Relaxed structures from a DFT study of interstitial C at the Si core of the basal 30° Shockley partial in SiC (P63mc)

They can include metastable forms and reference structures, such as a clean host or a free molecule. Learned potentials proposed many of the starting structures, and made any amorphous part.

The defect in the dipole's cell (C449Si448, charge +1, net moment 1 μB), relaxed in r2SCAN:
897
Lattice="19.1785 -20.1684 -0.681 18.2296 20.1684 0.7312 0 0 12.3107" pbc="T T T"
C 20.705 -0.313 0.017
Si 11.867 0.265 0.047
Si 17.142 0.311 0.035
Si 20.812 -2.202 0.135
C 15.394 -0.33 0.09
C 17.275 -17.956 0.19
Si 20.84 -17.332 0.192
C 20.89 -15.442 0.247
C 20.893 -5.355 0.24
Si 19.101 -4.73 0.23
C 19.049 -2.835 0.161
C 24.424 -2.806 0.181
Si 15.488 -2.219 0.195
Si 26.2 -2.173 0.205
C 15.557 -15.432 0.289
Si 19.118 -14.807 0.26
C 19.142 -12.913 0.291
C 24.501 -12.928 0.31
Si 15.588 -12.284 0.329
Si 20.927 -12.29 0.29
C 15.592 -10.402 0.328
C 20.931 -10.399 0.301
Si 17.369 -9.771 0.303
Si 22.713 -9.766 0.319
C 17.36 -7.879 0.285
C 22.704 -7.864 0.311
Si 15.581 -7.26 0.3
Si 20.916 -7.247 0.281
C 15.56 -5.375 0.273
C 26.269 -5.319 0.339
Si 13.779 -4.755 0.313
Si 24.464 -4.709 0.27
C 13.74 -2.863 0.277
Si 10.248 -2.318 0.337
C 13.808 -12.901 0.372
C 10.256 -10.392 0.433
C 26.286 -10.407 0.377
Si 12.036 -9.772 0.381
Si 28.069 -9.774 0.441
C 12.031 -7.892 0.359
Si 10.251 -7.285 0.42
Si 26.278 -7.228 0.377
C 10.248 -5.414 0.423
C 28.063 -7.861 0.46
Si 8.477 -4.785 0.496
Si 29.889 -4.732 0.494
C 8.485 -2.907 0.534
C 29.932 -2.844 0.507
C 31.671 -5.356 0.575
Si 4.998 -2.222 0.647
Si 8.667 0.247 0.59
C 3.219 -2.845 0.66
Si 31.744 -2.211 0.655
C 5.074 -0.328 0.746
Si 30.186 0.366 0.679
C 31.874 -0.312 0.815
Si 3.328 0.312 0.773
Si 35.424 0.323 0.831
C 3.428 2.202 0.87
Si 7.051 2.786 0.935
C 8.848 2.114 0.987
C 30.218 2.234 1.03
Si 33.751 2.85 0.962
C 7.091 4.684 0.992
Si 5.305 5.336 0.961
Si 7.112 7.857 1.035
Si 10.698 5.295 1.119
Si 32.025 5.38 1.079
C 10.69 7.211 1.118
Si 28.496 2.954 1.167
C 28.491 4.807 1.184
C 26.71 7.293 1.242
Si 12.472 7.851 1.201
Si 28.488 7.907 1.182
C 12.463 9.753 1.208
Si 24.925 10.4 1.232
C 24.927 12.279 1.225
Si 12.472 12.916 1.233
C 24.984 2.256 1.341
C 12.498 4.683 1.257
C 23.179 4.753 1.334
Si 16.076 5.35 1.328
Si 21.399 5.375 1.349
Si 26.711 5.42 1.256
C 16.052 7.246 1.282
C 21.383 7.265 1.313
Si 17.827 7.876 1.304
Si 23.152 7.898 1.289
C 17.817 9.766 1.29
C 23.148 9.776 1.268
Si 14.248 10.388 1.255
Si 19.595 10.399 1.292
C 14.252 12.289 1.272
C 19.601 12.292 1.297
Si 17.826 12.915 1.303
Si 23.157 12.908 1.27
C 17.85 14.805 1.331
C 23.172 14.791 1.299
Si 16.079 15.438 1.326
Si 21.409 15.43 1.333
C 14.341 2.189 1.425
C 19.705 2.215 1.436
Si 12.524 2.785 1.354
Si 17.915 2.837 1.432
Si 23.206 2.869 1.386
C 17.865 4.726 1.362
C 16.13 17.335 1.386
Si 17.923 17.963 1.407
C 23.332 -0.303 1.533
Si 19.801 0.32 1.541
Si 25.043 0.365 1.46
C 18.002 19.859 1.489
C 18.056 -0.322 1.579
Si 14.45 0.298 1.603
C 19.934 -17.959 1.716
Si 18.174 -17.326 1.737
C 16.391 -2.846 1.734
C 21.723 -2.826 1.697
Si 18.145 -2.211 1.688
Si 23.489 -2.192 1.69
C 12.662 -0.352 1.696
C 28.822 -0.342 1.679
C 18.218 -15.437 1.793
Si 16.452 -14.801 1.827
Si 21.795 -14.815 1.795
C 21.819 -12.917 1.827
Si 18.254 -12.288 1.835
Si 23.607 -12.296 1.847
C 18.26 -10.401 1.84
Si 20.038 -9.769 1.837
C 14.693 -7.88 1.849
C 20.029 -7.873 1.822
Si 18.246 -7.253 1.816
C 18.223 -5.365 1.781
C 23.576 -5.34 1.814
Si 16.438 -4.739 1.794
Si 21.775 -4.723 1.774
C 27.135 -2.786 1.808
Si 12.826 -2.234 1.809
C 16.473 -12.91 1.858
Si 12.926 -12.27 1.92
C 12.927 -10.396 1.911
C 23.608 -10.399 1.864
Si 14.702 -9.769 1.87
Si 25.392 -9.766 1.907
C 25.384 -7.853 1.911
Si 12.912 -7.265 1.886
Si 23.593 -7.237 1.855
C 12.892 -5.379 1.869
Si 11.112 -4.758 1.945
Si 27.158 -4.699 1.892
Si 9.363 -9.773 1.98
C 9.361 -7.899 1.965
Si 7.588 -7.276 2.024
Si 28.961 -7.23 2.016
C 7.596 -5.401 2.045
C 28.962 -5.318 2.017
C 11.066 -2.832 1.951
Si 28.939 -2.239 1.954
Si 5.837 -4.75 2.103
Si 32.576 -4.719 2.14
Si 7.664 -2.26 2.116
C 5.875 -2.857 2.16
C 32.621 -2.815 2.201
Si 2.348 -2.209 2.209
Si 34.427 -2.198 2.248
C 7.827 -0.368 2.194
C 2.421 -0.314 2.288
Si 0.67 0.32 2.309
Si 6.027 0.286 2.274
C 34.509 -0.301 2.354
Si 32.754 0.343 2.394
C 6.127 2.174 2.442
Si 4.347 2.819 2.426
C 32.851 2.225 2.497
C 4.396 4.712 2.484
Si 9.781 2.726 2.618
Si 31.108 2.865 2.579
C 9.792 4.645 2.622
C 31.128 4.752 2.623
Si 8.001 5.307 2.556
C 8.008 7.22 2.58
Si 9.792 7.847 2.647
C 27.575 2.415 2.727
Si 29.375 5.422 2.708
C 29.377 7.295 2.712
C 9.786 9.754 2.671
Si 11.568 10.391 2.737
Si 27.448 0.629 2.843
Si 25.801 2.961 2.848
C 25.814 4.813 2.817
Si 13.395 5.329 2.798
C 13.375 7.231 2.756
C 24.039 7.288 2.829
Si 15.153 7.866 2.808
Si 20.491 7.886 2.849
Si 25.815 7.907 2.785
C 15.142 9.76 2.802
C 20.485 9.771 2.83
C 25.814 9.777 2.763
Si 16.924 10.395 2.826
Si 22.26 10.403 2.812
C 11.565 12.302 2.758
C 16.928 12.293 2.837
C 22.266 12.29 2.811
Si 15.149 12.916 2.821
Si 20.494 12.915 2.837
C 15.172 14.812 2.848
C 11.607 2.135 2.896
C 22.351 2.229 2.946
C 15.191 4.714 2.868
C 20.526 4.736 2.901
Si 18.742 5.362 2.894
Si 24.04 5.411 2.858
C 18.72 7.255 2.851
C 20.515 14.801 2.866
Si 18.748 15.436 2.88
C 18.794 17.33 2.936
C 25.924 -0.27 3.035
C 17.038 2.206 2.981
Si 15.238 2.824 2.953
Si 20.569 2.849 2.963
C 15.403 -0.334 3.134
C 20.692 -0.314 3.1
C 28.979 -0.124 3.088
Si 17.147 0.31 3.093
Si 22.431 0.334 3.059
C 19.045 -2.835 3.242
Si 20.806 -2.203 3.217
C 17.274 -17.953 3.266
Si 20.841 -17.332 3.267
C 20.89 -15.442 3.324
Si 19.118 -14.807 3.336
C 15.561 -5.375 3.348
C 20.891 -5.356 3.32
Si 19.099 -4.731 3.309
C 13.741 -2.867 3.334
C 24.427 -2.798 3.267
Si 15.489 -2.223 3.26
Si 26.209 -2.155 3.295
Si 11.791 0.254 3.296
C 15.556 -15.429 3.366
C 13.808 -12.898 3.448
C 19.142 -12.912 3.369
C 24.5 -12.925 3.388
Si 15.588 -12.283 3.404
Si 20.927 -12.29 3.367
C 15.592 -10.401 3.402
C 20.931 -10.399 3.378
Si 17.369 -9.77 3.38
Si 22.713 -9.767 3.397
C 12.032 -7.891 3.436
C 17.361 -7.878 3.361
C 22.703 -7.865 3.39
Si 15.581 -7.26 3.377
Si 20.915 -7.247 3.36
C 26.269 -5.314 3.433
Si 13.781 -4.757 3.386
Si 24.464 -4.703 3.354
C 10.256 -10.388 3.511
C 26.287 -10.405 3.455
Si 12.036 -9.771 3.456
Si 28.07 -9.771 3.519
C 28.063 -7.856 3.539
Si 10.251 -7.286 3.489
Si 26.278 -7.224 3.463
C 10.246 -5.416 3.493
Si 8.475 -4.791 3.585
Si 29.877 -4.672 3.58
C 8.473 -2.918 3.645
C 29.888 -2.724 3.587
Si 10.228 -2.317 3.598
C 31.656 -5.332 3.652
C 3.219 -2.845 3.731
Si 5 -2.222 3.716
Si 31.725 -2.164 3.736
C 5.084 -0.327 3.788
Si 3.332 0.312 3.829
Si 8.594 0.262 3.84
C 31.864 -0.267 3.934
Si 35.427 0.325 3.904
C 3.43 2.201 3.944
Si 7.037 2.802 4.02
Si 33.75 2.855 4.042
Si 5.301 5.342 4.04
C 8.813 2.138 4.084
C 7.083 4.694 4.072
Si 7.111 7.857 4.113
C 10.218 -0.507 4.16
Si 30.181 0.459 4.226
C 30.223 2.314 4.159
Si 10.7 5.296 4.193
Si 32.025 5.385 4.155
C 10.69 7.211 4.195
Si 28.478 2.964 4.269
C 12.503 4.688 4.328
C 28.483 4.821 4.262
Si 26.706 5.43 4.338
C 26.708 7.301 4.32
Si 12.472 7.852 4.278
Si 28.487 7.912 4.26
C 12.463 9.755 4.286
C 23.148 9.778 4.347
Si 14.245 10.393 4.333
Si 24.925 10.401 4.31
C 14.246 12.298 4.349
C 24.928 12.281 4.302
Si 12.464 12.931 4.311
Si 23.157 12.909 4.346
C 24.985 2.264 4.417
Si 12.537 2.796 4.426
C 17.864 4.725 4.441
C 23.177 4.757 4.412
Si 16.074 5.349 4.407
Si 21.398 5.376 4.429
C 16.051 7.246 4.36
C 21.382 7.266 4.391
Si 17.826 7.877 4.382
Si 23.15 7.902 4.369
C 17.816 9.766 4.368
Si 19.595 10.4 4.37
C 19.601 12.293 4.375
Si 17.825 12.916 4.381
C 17.849 14.806 4.409
C 23.173 14.792 4.372
Si 16.078 15.44 4.403
Si 21.409 15.431 4.408
C 14.358 2.191 4.497
C 19.702 2.215 4.518
Si 17.912 2.835 4.512
Si 23.208 2.872 4.467
C 16.128 17.337 4.459
Si 17.922 17.964 4.483
C 23.325 -0.296 4.615
Si 19.791 0.319 4.624
Si 25.043 0.369 4.561
C 18.003 19.86 4.565
C 18.039 -0.321 4.661
Si 14.536 0.297 4.665
C 19.938 -17.959 4.793
Si 18.176 -17.326 4.813
C 16.38 -2.843 4.813
C 21.722 -2.825 4.775
Si 18.138 -2.21 4.768
Si 23.486 -2.184 4.771
C 12.847 -0.367 4.752
C 18.219 -15.437 4.871
Si 16.453 -14.799 4.905
Si 21.792 -14.811 4.873
C 16.472 -12.908 4.936
C 21.818 -12.914 4.904
Si 18.254 -12.287 4.913
Si 23.606 -12.296 4.926
C 18.259 -10.4 4.918
C 23.608 -10.399 4.943
Si 14.708 -9.773 4.947
Si 20.038 -9.769 4.915
C 14.704 -7.892 4.926
C 20.027 -7.872 4.901
Si 18.244 -7.253 4.894
Si 23.593 -7.237 4.933
C 12.926 -5.418 4.946
C 18.219 -5.364 4.859
C 23.574 -5.34 4.892
Si 16.433 -4.737 4.873
Si 21.775 -4.722 4.852
C 27.188 -2.719 4.891
Si 12.872 -2.261 4.883
Si 12.927 -12.267 4.999
C 12.928 -10.393 4.989
Si 25.392 -9.765 4.986
C 9.364 -7.891 5.044
C 25.383 -7.854 4.991
Si 12.929 -7.284 4.964
Si 11.152 -4.837 5.019
Si 27.184 -4.657 4.971
C 11.166 -3.009 5.021
Si 9.365 -9.769 5.059
Si 7.587 -7.278 5.104
Si 28.964 -7.219 5.09
C 7.588 -5.406 5.126
C 28.972 -5.303 5.096
Si 5.827 -4.756 5.182
Si 32.576 -4.716 5.214
C 5.842 -2.87 5.24
Si 7.601 -2.252 5.197
Si 29.019 -2.106 5.181
C 32.621 -2.816 5.267
Si 2.355 -2.209 5.286
Si 34.43 -2.199 5.322
C 7.615 -0.358 5.294
C 2.44 -0.314 5.363
C 34.54 -0.303 5.432
Si 0.68 0.318 5.385
Si 5.93 0.302 5.365
Si 32.803 0.344 5.476
C 6.102 2.188 5.522
Si 4.336 2.831 5.506
C 29.199 -0.243 5.646
C 32.86 2.234 5.58
C 4.389 4.72 5.562
Si 8.003 5.309 5.632
Si 9.8 2.739 5.685
Si 31.122 2.912 5.68
C 9.797 4.652 5.699
C 31.137 4.782 5.712
C 8.008 7.221 5.657
Si 9.793 7.847 5.724
C 9.787 9.755 5.747
C 27.592 2.378 5.803
Si 29.376 5.435 5.785
C 13.374 7.229 5.834
C 29.378 7.304 5.79
C 25.815 9.78 5.842
Si 11.568 10.394 5.813
C 11.566 12.305 5.835
C 10.244 -0.516 5.899
Si 25.833 2.934 5.926
C 15.189 4.713 5.949
C 25.821 4.8 5.894
Si 13.393 5.325 5.879
Si 24.047 5.404 5.936
C 18.721 7.255 5.929
C 24.041 7.286 5.906
Si 15.153 7.866 5.885
Si 20.492 7.886 5.928
Si 25.816 7.909 5.865
C 15.142 9.761 5.878
C 20.485 9.771 5.909
Si 16.923 10.395 5.903
Si 22.261 10.404 5.891
C 16.928 12.293 5.914
C 22.267 12.292 5.889
Si 15.149 12.918 5.898
Si 20.494 12.916 5.915
C 15.172 14.812 5.924
C 20.516 14.803 5.943
C 11.638 2.154 5.956
C 22.356 2.229 6.028
Si 15.234 2.823 6.034
Si 20.573 2.848 6.043
C 20.527 4.736 5.979
Si 18.743 5.362 5.972
Si 18.749 15.437 5.957
C 18.797 17.332 6.012
C 25.948 -0.281 6.069
Si 22.438 0.335 6.142
C 17.035 2.206 6.064
C 15.395 -0.33 6.246
C 20.697 -0.314 6.181
Si 11.868 0.265 6.203
Si 17.144 0.311 6.193
Si 27.598 0.559 6.184
C 17.28 -17.954 6.344
Si 20.84 -17.332 6.347
C 19.046 -2.835 6.318
C 24.425 -2.802 6.342
Si 20.808 -2.203 6.295
C 15.559 -15.426 6.446
C 20.889 -15.442 6.402
Si 19.118 -14.807 6.415
C 19.142 -12.912 6.447
Si 20.927 -12.29 6.445
C 17.361 -7.878 6.44
Si 20.915 -7.247 6.438
C 15.56 -5.375 6.429
C 20.891 -5.356 6.398
Si 19.099 -4.73 6.386
Si 24.467 -4.701 6.429
C 13.74 -2.863 6.433
Si 15.489 -2.219 6.351
Si 26.2 -2.14 6.354
C 13.81 -12.89 6.53
C 24.502 -12.928 6.466
Si 15.59 -12.28 6.485
C 15.593 -10.399 6.483
C 20.931 -10.399 6.456
C 26.288 -10.405 6.533
Si 12.036 -9.772 6.537
Si 17.37 -9.769 6.459
Si 22.712 -9.766 6.475
C 12.032 -7.892 6.515
C 22.702 -7.864 6.468
Si 15.581 -7.259 6.456
Si 26.282 -7.215 6.536
C 26.276 -5.299 6.502
Si 13.779 -4.755 6.469
Si 10.248 -2.318 6.493
C 10.257 -10.391 6.59
Si 28.07 -9.769 6.594
C 28.065 -7.852 6.612
Si 10.251 -7.285 6.576
C 10.248 -5.414 6.579
C 31.671 -5.349 6.73
Si 8.477 -4.785 6.651
Si 29.895 -4.697 6.668
C 8.485 -2.907 6.69
C 29.942 -2.802 6.707
Si 8.667 0.247 6.745
C 3.218 -2.845 6.815
Si 4.998 -2.222 6.802
Si 31.756 -2.189 6.819
C 5.074 -0.328 6.9
Si 3.327 0.312 6.927
C 31.906 -0.291 6.989
Si 35.438 0.324 6.985
C 3.427 2.202 7.025
Si 30.178 0.356 7.107
C 8.848 2.114 7.143
Si 7.051 2.786 7.09
Si 33.757 2.856 7.121
C 7.091 4.684 7.147
Si 5.305 5.337 7.116
C 30.22 2.259 7.203
Si 32.03 5.396 7.24
Si 7.112 7.858 7.191
Si 28.491 2.975 7.326
C 28.493 4.828 7.337
Si 10.698 5.295 7.274
C 10.69 7.211 7.273
Si 28.487 7.907 7.341
C 12.498 4.683 7.412
Si 26.711 5.423 7.413
C 16.052 7.246 7.437
C 26.709 7.297 7.397
Si 12.472 7.852 7.355
Si 23.153 7.898 7.447
C 12.463 9.755 7.362
C 17.817 9.766 7.445
C 23.149 9.776 7.425
Si 14.247 10.39 7.41
Si 19.595 10.399 7.448
Si 24.925 10.4 7.389
C 14.251 12.292 7.427
C 24.927 12.28 7.381
Si 12.471 12.923 7.389
Si 23.157 12.909 7.426
C 25.003 2.251 7.496
Si 12.523 2.785 7.509
Si 23.223 2.865 7.546
C 17.866 4.726 7.518
C 23.184 4.751 7.49
Si 16.076 5.35 7.484
Si 21.403 5.373 7.507
C 21.384 7.264 7.469
Si 17.827 7.876 7.46
C 19.602 12.292 7.453
Si 17.826 12.915 7.458
C 17.85 14.805 7.485
C 23.172 14.791 7.454
Si 16.079 15.438 7.479
Si 21.409 15.431 7.488
C 16.13 17.335 7.536
Si 25.078 0.352 7.623
C 14.34 2.189 7.58
C 19.707 2.215 7.596
Si 17.916 2.837 7.59
Si 17.924 17.964 7.56
C 18.012 19.859 7.642
C 18.058 -0.322 7.739
C 23.347 -0.299 7.7
Si 19.804 0.32 7.705
Si 18.146 -2.211 7.846
Si 23.495 -2.186 7.849
Si 14.45 0.298 7.759
C 19.937 -17.959 7.872
Si 18.177 -17.326 7.893
C 18.22 -15.438 7.949
C 18.222 -5.365 7.937
Si 16.438 -4.739 7.95
Si 21.777 -4.721 7.93
C 16.391 -2.846 7.89
C 21.726 -2.824 7.853
C 12.662 -0.352 7.851
Si 16.455 -14.799 7.984
Si 21.795 -14.816 7.95
C 16.474 -12.909 8.015
C 21.819 -12.917 7.982
Si 18.255 -12.287 7.991
Si 23.607 -12.296 8.002
C 18.26 -10.4 7.996
C 23.609 -10.398 8.019
Si 14.702 -9.768 8.026
Si 20.038 -9.768 7.992
C 14.693 -7.88 8.004
C 20.028 -7.872 7.978
Si 12.911 -7.265 8.042
Si 18.245 -7.252 7.972
Si 23.594 -7.235 8.01
C 12.892 -5.379 8.024
C 23.577 -5.338 7.969
Si 27.189 -4.66 8.044
C 27.206 -2.72 7.96
Si 12.826 -2.234 7.964
Si 12.925 -12.27 8.08
C 12.926 -10.395 8.068
Si 9.363 -9.774 8.137
Si 25.392 -9.764 8.061
C 9.361 -7.9 8.121
C 25.385 -7.851 8.064
Si 11.111 -4.758 8.101
C 11.065 -2.832 8.107
Si 7.588 -7.276 8.18
Si 28.963 -7.23 8.169
C 7.596 -5.402 8.201
C 28.973 -5.323 8.175
Si 29.059 -2.162 8.248
Si 5.837 -4.75 8.259
Si 32.583 -4.727 8.293
C 5.875 -2.857 8.316
Si 7.664 -2.26 8.271
C 7.827 -0.368 8.349
C 32.638 -2.828 8.354
Si 2.349 -2.209 8.364
Si 34.439 -2.202 8.404
C 2.423 -0.315 8.444
Si 6.026 0.286 8.429
C 34.543 -0.306 8.51
Si 0.674 0.319 8.465
Si 32.798 0.334 8.543
Si 27.644 0.545 8.533
C 29.287 -0.297 8.579
C 6.126 2.174 8.597
Si 4.346 2.819 8.581
C 4.396 4.712 8.639
C 32.862 2.225 8.652
Si 31.116 2.883 8.73
Si 8.001 5.307 8.711
C 8.008 7.22 8.735
Si 9.781 2.726 8.773
C 9.792 4.645 8.777
C 31.135 4.763 8.781
Si 9.792 7.847 8.801
C 9.786 9.754 8.824
C 27.63 2.362 8.893
Si 29.374 5.415 8.87
C 13.375 7.231 8.911
C 29.377 7.291 8.873
Si 25.818 7.902 8.943
C 25.815 9.775 8.921
Si 11.568 10.39 8.891
C 11.568 12.299 8.912
Si 25.859 2.917 9.003
C 15.191 4.713 9.023
C 25.831 4.787 8.97
Si 13.395 5.329 8.953
Si 18.745 5.361 9.05
Si 24.056 5.396 9.012
C 18.722 7.254 9.007
C 24.045 7.279 8.984
Si 15.153 7.865 8.963
Si 20.493 7.884 9.005
C 15.143 9.759 8.956
C 20.485 9.769 8.986
Si 16.924 10.394 8.981
Si 22.261 10.402 8.968
C 16.931 12.291 8.992
C 22.266 12.289 8.967
Si 15.152 12.913 8.976
Si 20.494 12.914 8.992
C 15.178 14.807 9.003
C 20.515 14.801 9.021
Si 18.748 15.435 9.035
C 11.607 2.135 9.052
C 17.037 2.206 9.136
C 22.364 2.227 9.104
Si 15.237 2.824 9.108
Si 20.578 2.847 9.12
C 20.53 4.734 9.057
C 18.794 17.329 9.09
C 26.068 -0.254 9.182
Si 17.146 0.31 9.25
Si 22.458 0.334 9.223
C 15.402 -0.334 9.29
C 20.709 -0.312 9.263
C 17.279 -17.956 9.423
Si 20.841 -17.333 9.424
C 19.048 -2.834 9.398
C 24.447 -2.792 9.415
Si 15.488 -2.222 9.416
Si 20.812 -2.201 9.373
Si 26.235 -2.131 9.432
C 15.559 -15.431 9.523
C 20.891 -15.443 9.48
Si 19.119 -14.808 9.493
C 19.142 -12.913 9.524
C 24.499 -12.926 9.543
Si 20.927 -12.29 9.523
C 20.931 -10.399 9.533
Si 17.369 -9.77 9.535
C 17.36 -7.879 9.516
C 22.703 -7.865 9.545
Si 15.581 -7.26 9.533
Si 20.915 -7.247 9.515
C 15.561 -5.376 9.503
C 20.892 -5.355 9.475
Si 13.78 -4.757 9.541
Si 19.101 -4.729 9.464
Si 24.474 -4.697 9.503
C 13.741 -2.867 9.49
Si 11.791 0.254 9.451
C 13.81 -12.898 9.606
Si 15.589 -12.283 9.561
C 15.592 -10.401 9.558
C 26.287 -10.408 9.609
Si 12.035 -9.773 9.613
Si 22.713 -9.767 9.552
C 12.031 -7.892 9.592
Si 10.251 -7.286 9.644
Si 26.282 -7.22 9.611
C 10.246 -5.416 9.649
C 26.279 -5.304 9.575
C 10.256 -10.392 9.668
Si 28.069 -9.775 9.671
C 28.063 -7.862 9.689
Si 8.475 -4.791 9.74
Si 29.895 -4.718 9.743
C 31.673 -5.357 9.808
C 8.473 -2.918 9.8
C 29.945 -2.824 9.782
Si 10.227 -2.317 9.753
C 3.219 -2.845 9.887
Si 4.999 -2.222 9.871
Si 31.758 -2.195 9.894
C 5.084 -0.328 9.944
Si 3.332 0.311 9.986
Si 8.594 0.262 9.995
C 31.888 -0.297 10.057
Si 35.437 0.322 10.063
Si 30.147 0.361 10.062
C 3.43 2.201 10.1
C 8.813 2.138 10.239
Si 7.037 2.801 10.175
Si 33.755 2.851 10.194
C 7.083 4.694 10.227
Si 5.301 5.341 10.195
C 10.218 -0.507 10.315
C 30.231 2.245 10.264
Si 10.7 5.295 10.348
Si 32.028 5.385 10.311
C 10.69 7.211 10.349
Si 7.111 7.856 10.268
Si 28.495 2.9 10.417
C 28.487 4.779 10.428
Si 12.472 7.851 10.433
Si 28.487 7.906 10.418
C 12.464 9.752 10.44
C 12.503 4.688 10.483
Si 26.716 5.406 10.491
C 16.051 7.245 10.514
C 21.386 7.263 10.547
C 26.711 7.286 10.476
Si 17.827 7.876 10.537
Si 23.155 7.894 10.524
C 17.817 9.765 10.523
C 23.15 9.773 10.503
Si 14.248 10.387 10.488
Si 19.595 10.398 10.525
Si 24.925 10.399 10.465
C 14.253 12.289 10.505
C 19.602 12.292 10.53
C 24.928 12.28 10.458
Si 12.472 12.916 10.466
Si 17.827 12.914 10.536
Si 23.157 12.909 10.501
C 23.173 14.791 10.527
C 25.014 2.256 10.573
Si 12.536 2.796 10.581
Si 23.229 2.864 10.62
C 17.864 4.724 10.595
C 23.188 4.749 10.567
Si 16.075 5.348 10.562
Si 21.406 5.372 10.583
C 17.852 14.804 10.564
Si 16.082 15.436 10.558
Si 21.409 15.431 10.563
C 16.134 17.332 10.617
Si 17.926 17.963 10.64
Si 25.145 0.371 10.696
C 14.357 2.191 10.652
C 19.703 2.214 10.671
Si 17.913 2.835 10.666
C 18.011 19.858 10.724
C 18.04 -0.32 10.816
C 23.393 -0.292 10.773
Si 14.535 0.298 10.82
Si 19.794 0.319 10.778
C 21.733 -2.821 10.927
Si 18.139 -2.209 10.922
Si 23.504 -2.183 10.919
C 12.846 -0.367 10.908
C 19.938 -17.96 10.95
Si 18.176 -17.328 10.971
C 18.22 -15.439 11.027
Si 21.792 -14.812 11.029
Si 18.244 -7.253 11.049
C 18.219 -5.364 11.014
C 23.578 -5.34 11.042
Si 16.433 -4.737 11.028
Si 21.779 -4.72 11.005
C 16.381 -2.843 10.968
C 27.195 -2.738 11.043
Si 12.871 -2.261 11.038
Si 16.453 -14.801 11.061
C 16.473 -12.91 11.092
C 21.818 -12.915 11.06
Si 18.254 -12.288 11.069
Si 23.606 -12.297 11.081
C 12.927 -10.397 11.145
C 18.259 -10.401 11.073
C 23.608 -10.399 11.098
Si 14.707 -9.775 11.103
Si 20.038 -9.769 11.07
Si 25.392 -9.767 11.138
C 14.704 -7.893 11.082
C 20.027 -7.872 11.056
C 25.384 -7.855 11.139
Si 12.928 -7.285 11.119
Si 23.594 -7.237 11.085
C 12.926 -5.419 11.102
Si 27.184 -4.675 11.121
Si 12.926 -12.272 11.155
Si 9.364 -9.77 11.214
C 9.363 -7.892 11.199
Si 28.961 -7.24 11.245
C 28.967 -5.339 11.247
Si 11.152 -4.837 11.175
C 11.166 -3.009 11.176
Si 7.587 -7.278 11.259
C 7.588 -5.406 11.281
Si 5.827 -4.756 11.337
Si 29.037 -2.175 11.283
Si 32.583 -4.731 11.369
C 5.842 -2.871 11.395
C 32.636 -2.832 11.431
Si 7.601 -2.252 11.353
Si 2.356 -2.209 11.443
C 7.615 -0.359 11.449
Si 34.437 -2.205 11.481
C 2.44 -0.314 11.521
C 29.203 -0.279 11.469
Si 0.68 0.317 11.544
Si 5.93 0.302 11.521
C 34.535 -0.309 11.585
Si 32.793 0.329 11.602
C 6.102 2.188 11.677
C 32.86 2.219 11.729
Si 4.336 2.831 11.662
C 4.39 4.72 11.718
Si 9.8 2.739 11.84
Si 31.119 2.878 11.795
Si 8.003 5.308 11.788
C 8.008 7.22 11.813
C 9.797 4.652 11.854
C 31.134 4.757 11.856
Si 29.376 5.416 11.937
C 29.378 7.29 11.946
Si 9.793 7.846 11.879
C 9.786 9.752 11.902
C 27.616 2.278 12.001
Si 13.392 5.325 12.034
C 13.373 7.228 11.99
Si 15.153 7.864 12.041
Si 25.819 7.903 12.018
C 15.143 9.758 12.034
C 25.816 9.776 11.997
Si 11.569 10.388 11.969
Si 22.261 10.403 12.044
C 11.568 12.296 11.99
C 22.267 12.291 12.044
C 10.244 -0.516 12.054
C 11.638 2.154 12.111
Si 25.852 2.901 12.089
C 15.189 4.713 12.104
C 20.528 4.734 12.133
C 25.836 4.774 12.052
Si 18.744 5.361 12.126
Si 24.057 5.392 12.09
C 18.721 7.255 12.084
C 24.047 7.276 12.062
Si 20.492 7.885 12.082
C 20.485 9.77 12.063
Si 16.924 10.393 12.058
C 16.931 12.29 12.069
Si 15.153 12.912 12.053
Si 20.494 12.915 12.07
C 15.178 14.805 12.081
C 20.517 14.802 12.099
Si 18.75 15.436 12.113
C 17.034 2.206 12.217
C 22.358 2.227 12.175
Si 15.234 2.823 12.188
Si 20.574 2.847 12.193
C 18.798 17.331 12.17
C 26.027 -0.283 12.296
Si 22.45 0.333 12.281
Si 27.713 0.434 12.27
